Relaxed structures: F-43m ZnS(110) on P63/mmc BN(0001)

4 cells of ZnS(110) on 15 of BN(0001), with [1-10] along [11-20]; the film is strained by +0.9% and −1.2% in the plane and −0.1% along its normal. The learned potential PET-MAD placed the film on the substrate, for up to three pairs of terminations. DFT then relaxed up to 6 Å on each side of the interface, with the rest of the substrate held and the rest of the film rigid, and the same atoms of each slab alone.

The interface (90 B, 90 N, 40 S and 40 Zn atoms), relaxed in r2SCAN+rVV10:
260
Lattice="-7.5069 0 0 3.7534 -10.8352 0 0 0 50.4" pbc="T T F"
N -2.486 -10.113 6.618
N 0.016 -10.113 6.618
N 2.519 -10.113 6.618
B -3.737 -9.39 6.619
B -1.235 -9.39 6.619
B 1.268 -9.39 6.619
N -3.737 -7.946 6.618
N -1.235 -7.946 6.618
N 1.268 -7.946 6.618
B -4.988 -7.223 6.619
B -2.486 -7.223 6.619
B 0.017 -7.223 6.619
N -4.988 -5.779 6.618
N -2.486 -5.779 6.618
N 0.016 -5.779 6.618
B -3.737 -5.056 6.619
B -1.235 -5.056 6.619
B 1.268 -5.056 6.619
N -6.239 -3.611 6.618
N -3.737 -3.611 6.618
N -1.235 -3.611 6.618
B -4.988 -2.889 6.619
B -2.486 -2.889 6.619
B 0.017 -2.889 6.619
N -4.988 -1.444 6.618
N -2.486 -1.444 6.618
N 0.016 -1.444 6.618
B -6.239 -0.722 6.619
B -3.737 -0.722 6.619
B -1.234 -0.722 6.619
B -2.512 -10.122 9.942
B -0.01 -10.122 9.942
B 2.493 -10.122 9.942
N -3.763 -9.4 9.942
N -1.261 -9.4 9.942
N 1.241 -9.4 9.942
B -3.763 -7.955 9.942
B -1.261 -7.955 9.942
B 1.242 -7.955 9.942
N -2.512 -7.233 9.942
N -0.01 -7.233 9.942
N 2.493 -7.233 9.942
B -5.014 -5.788 9.942
B -2.512 -5.788 9.942
B -0.01 -5.788 9.942
N -3.763 -5.066 9.942
N -1.261 -5.066 9.942
N 1.241 -5.066 9.942
B -3.763 -3.621 9.942
B -1.261 -3.621 9.942
B 1.242 -3.621 9.942
N -5.014 -2.898 9.942
N -2.512 -2.898 9.942
N -0.01 -2.898 9.942
B -5.014 -1.454 9.942
B -2.512 -1.454 9.942
B -0.01 -1.454 9.942
N -6.266 -0.732 9.942
N -3.763 -0.732 9.942
N -1.261 -0.732 9.942
N -2.502 -10.113 13.31
N 0 -10.113 13.31
N 2.502 -10.113 13.31
B -3.753 -9.39 13.31
B -1.251 -9.39 13.31
B 1.251 -9.39 13.31
N -3.753 -7.946 13.31
N -1.251 -7.946 13.31
N 1.251 -7.946 13.31
B -2.502 -7.223 13.31
B 0 -7.223 13.31
B 2.502 -7.223 13.31
N -5.005 -5.779 13.31
N -2.502 -5.779 13.31
N 0 -5.779 13.31
B -3.753 -5.056 13.31
B -1.251 -5.056 13.31
B 1.251 -5.056 13.31
N -3.753 -3.612 13.31
N -1.251 -3.612 13.31
N 1.251 -3.612 13.31
B -5.005 -2.889 13.31
B -2.502 -2.889 13.31
B 0 -2.889 13.31
N -5.005 -1.445 13.31
N -2.502 -1.445 13.31
N 0 -1.445 13.31
B -6.256 -0.722 13.31
B -3.753 -0.722 13.31
B -1.251 -0.722 13.31
B -2.502 -10.113 16.546
B 0 -10.113 16.546
B 2.502 -10.113 16.546
N -3.753 -9.39 16.546
N -1.251 -9.39 16.546
N 1.251 -9.39 16.546
B -3.753 -7.946 16.546
B -1.251 -7.946 16.546
B 1.251 -7.946 16.546
N -2.502 -7.223 16.546
N 0 -7.223 16.546
N 2.502 -7.223 16.546
B -5.005 -5.779 16.546
B -2.502 -5.779 16.546
B 0 -5.779 16.546
N -3.753 -5.056 16.546
N -1.251 -5.056 16.546
N 1.251 -5.056 16.546
B -3.753 -3.612 16.546
B -1.251 -3.612 16.546
B 1.251 -3.612 16.546
N -5.005 -2.889 16.546
N -2.502 -2.889 16.546
N 0 -2.889 16.546
B -5.005 -1.445 16.546
B -2.502 -1.445 16.546
B 0 -1.445 16.546
N -6.256 -0.722 16.546
N -3.753 -0.722 16.546
N -1.251 -0.722 16.546
N -2.502 -10.107 19.89
N 0.001 -10.107 19.891
N 2.503 -10.107 19.889
B -3.753 -9.385 19.889
B -1.25 -9.385 19.89
B 1.252 -9.385 19.889
N -3.752 -7.94 19.891
N -1.25 -7.94 19.892
N 1.252 -7.94 19.892
B -5.003 -7.218 19.891
B -2.501 -7.218 19.891
B 0.001 -7.218 19.891
N -5.003 -5.773 19.89
N -2.501 -5.773 19.89
N 0.001 -5.773 19.89
B -3.752 -5.051 19.889
B -1.25 -5.051 19.889
B 1.252 -5.051 19.889
N -6.255 -3.606 19.889
N -3.752 -3.606 19.89
N -1.25 -3.606 19.888
B -5.003 -2.883 19.888
B -2.501 -2.883 19.887
B 0.001 -2.883 19.886
N -5.004 -1.439 19.888
N -2.501 -1.439 19.886
N 0.001 -1.439 19.886
B -6.255 -0.716 19.888
B -3.752 -0.716 19.888
B -1.25 -0.716 19.887
N -1.262 -0.713 23.148
B -2.513 -10.106 23.21
B -0.012 -10.106 23.212
B 2.491 -10.107 23.201
N -3.765 -9.382 23.234
N -1.263 -9.382 23.225
N 1.239 -9.382 23.232
B -3.766 -7.935 23.215
B -1.263 -7.936 23.22
B 1.24 -7.935 23.216
N -2.514 -7.215 23.212
N -0.012 -7.214 23.216
N 2.49 -7.215 23.198
B -5.016 -5.771 23.212
B -2.513 -5.77 23.2
B -0.012 -5.77 23.197
N -3.764 -5.047 23.215
N -1.263 -5.047 23.174
N 1.239 -5.047 23.207
B -3.765 -3.602 23.213
B -1.262 -3.604 23.195
B 1.241 -3.602 23.209
N -5.015 -2.88 23.22
N -2.513 -2.88 23.213
N -0.011 -2.88 23.212
B -5.016 -1.434 23.206
B -2.512 -1.434 23.187
B -0.012 -1.434 23.182
N -6.268 -0.713 23.185
N -3.763 -0.714 23.195
S -5.135 -5.831 26.474
S -1.38 -5.838 26.462
S -5.134 -0.415 26.464
S -1.383 -0.423 26.471
Zn -3.26 -10.156 27.003
Zn 0.496 -10.155 27.006
Zn -3.254 -4.737 27.003
Zn 0.493 -4.736 27.008
Zn -1.38 -7.078 28.404
Zn 2.374 -7.078 28.409
Zn -5.133 -1.659 28.403
Zn -1.381 -1.661 28.412
S -3.257 -8.447 28.498
S 0.497 -8.445 28.5
S -3.257 -3.029 28.5
S 0.497 -3.027 28.502
Zn -3.255 -9.805 30.404
Zn 0.497 -9.804 30.404
S -5.133 -5.757 30.366
S -1.379 -5.758 30.364
Zn -3.256 -4.387 30.404
Zn 0.497 -4.387 30.404
S -5.132 -0.341 30.364
S -1.379 -0.339 30.367
S -3.256 -8.447 32.278
S 0.498 -8.447 32.278
Zn -1.379 -7.082 32.278
Zn 2.374 -7.082 32.278
S -3.256 -3.03 32.278
S 0.498 -3.03 32.278
Zn -5.133 -1.665 32.278
Zn -1.379 -1.665 32.278
Zn -3.256 -9.791 34.176
Zn 0.498 -9.791 34.176
S -5.133 -5.738 34.176
S -1.379 -5.738 34.176
Zn -3.256 -4.374 34.176
Zn 0.498 -4.374 34.176
S -5.133 -0.321 34.176
S -1.379 -0.321 34.176
S -3.256 -8.447 36.074
S 0.498 -8.447 36.074
Zn -1.379 -7.082 36.074
Zn 2.374 -7.082 36.074
S -3.256 -3.03 36.074
S 0.498 -3.03 36.074
Zn -5.133 -1.665 36.074
Zn -1.379 -1.665 36.074
Zn -3.256 -9.791 37.971
Zn 0.498 -9.791 37.971
S -5.133 -5.738 37.971
S -1.379 -5.738 37.971
Zn -3.256 -4.374 37.971
Zn 0.498 -4.374 37.971
S -5.133 -0.321 37.971
S -1.379 -0.321 37.971
Zn -1.378 -7.093 39.839
Zn 2.376 -7.093 39.839
Zn -5.131 -1.676 39.839
Zn -1.378 -1.676 39.839
S -3.254 -8.466 39.889
S 0.499 -8.466 39.889
S -3.254 -3.049 39.889
S 0.499 -3.049 39.889
S -5.131 -5.738 41.742
S -1.378 -5.738 41.742
S -5.131 -0.321 41.742
S -1.378 -0.321 41.742
Zn -3.254 -9.786 41.849
Zn 0.499 -9.786 41.849
Zn -3.254 -4.368 41.849
Zn 0.499 -4.368 41.849
Zn -1.382 -7.464 43.212
Zn 2.371 -7.464 43.212
Zn -5.135 -2.047 43.212
Zn -1.382 -2.047 43.212
S -3.258 -8.539 43.786
S 0.496 -8.539 43.786
S -3.258 -3.121 43.786
S 0.496 -3.121 43.786

The strained slab of F-43m ZnS(110) alone (40 S and 40 Zn atoms), relaxed in r2SCAN+rVV10:
80
Lattice="-7.5069 0 0 3.7534 -10.8352 0 0 0 30.72" pbc="T T F"
S -5.137 -5.832 6.698
S -1.384 -5.831 6.697
S -5.136 -0.414 6.697
S -1.383 -0.414 6.698
Zn -3.261 -10.174 7.27
Zn 0.493 -10.174 7.27
Zn -3.262 -4.757 7.27
Zn 0.493 -4.756 7.27
Zn -1.379 -7.079 8.637
Zn 2.376 -7.079 8.638
Zn -5.132 -1.661 8.637
Zn -1.378 -1.661 8.637
S -3.256 -8.45 8.744
S 0.497 -8.448 8.744
S -3.256 -3.031 8.743
S 0.497 -3.031 8.743
Zn -3.255 -9.806 10.646
Zn 0.499 -9.805 10.645
S -5.133 -5.76 10.6
S -1.379 -5.76 10.6
Zn -3.255 -4.388 10.645
Zn 0.498 -4.387 10.645
S -5.132 -0.342 10.6
S -1.379 -0.343 10.6
S -3.255 -8.448 12.516
S 0.499 -8.448 12.516
Zn -1.378 -7.083 12.516
Zn 2.376 -7.083 12.516
S -3.255 -3.03 12.516
S 0.499 -3.03 12.516
Zn -5.131 -1.666 12.516
Zn -1.378 -1.666 12.516
Zn -3.255 -9.792 14.413
Zn 0.499 -9.792 14.413
S -5.131 -5.739 14.414
S -1.378 -5.739 14.414
Zn -3.255 -4.375 14.413
Zn 0.499 -4.375 14.413
S -5.131 -0.322 14.414
S -1.378 -0.322 14.414
S -3.255 -8.448 16.311
S 0.499 -8.448 16.311
Zn -1.378 -7.083 16.311
Zn 2.376 -7.083 16.311
S -3.255 -3.03 16.311
S 0.499 -3.03 16.311
Zn -5.131 -1.666 16.311
Zn -1.378 -1.666 16.311
Zn -3.255 -9.792 18.209
Zn 0.499 -9.792 18.209
S -5.131 -5.739 18.209
S -1.378 -5.739 18.209
Zn -3.255 -4.375 18.209
Zn 0.499 -4.375 18.209
S -5.131 -0.322 18.209
S -1.378 -0.322 18.209
S -3.253 -8.467 20.127
S 0.5 -8.467 20.127
Zn -1.377 -7.094 20.076
Zn 2.377 -7.094 20.076
S -3.253 -3.05 20.127
S 0.5 -3.05 20.127
Zn -5.13 -1.677 20.076
Zn -1.377 -1.677 20.076
S -5.13 -5.739 21.98
S -1.377 -5.739 21.98
S -5.13 -0.322 21.98
S -1.377 -0.322 21.98
Zn -3.253 -9.787 22.086
Zn 0.5 -9.787 22.086
Zn -3.253 -4.369 22.086
Zn 0.5 -4.369 22.086
Zn -1.381 -7.465 23.449
Zn 2.372 -7.465 23.449
Zn -5.134 -2.048 23.449
Zn -1.381 -2.048 23.449
S -3.257 -8.54 24.023
S 0.497 -8.54 24.023
S -3.257 -3.122 24.023
S 0.497 -3.122 24.023
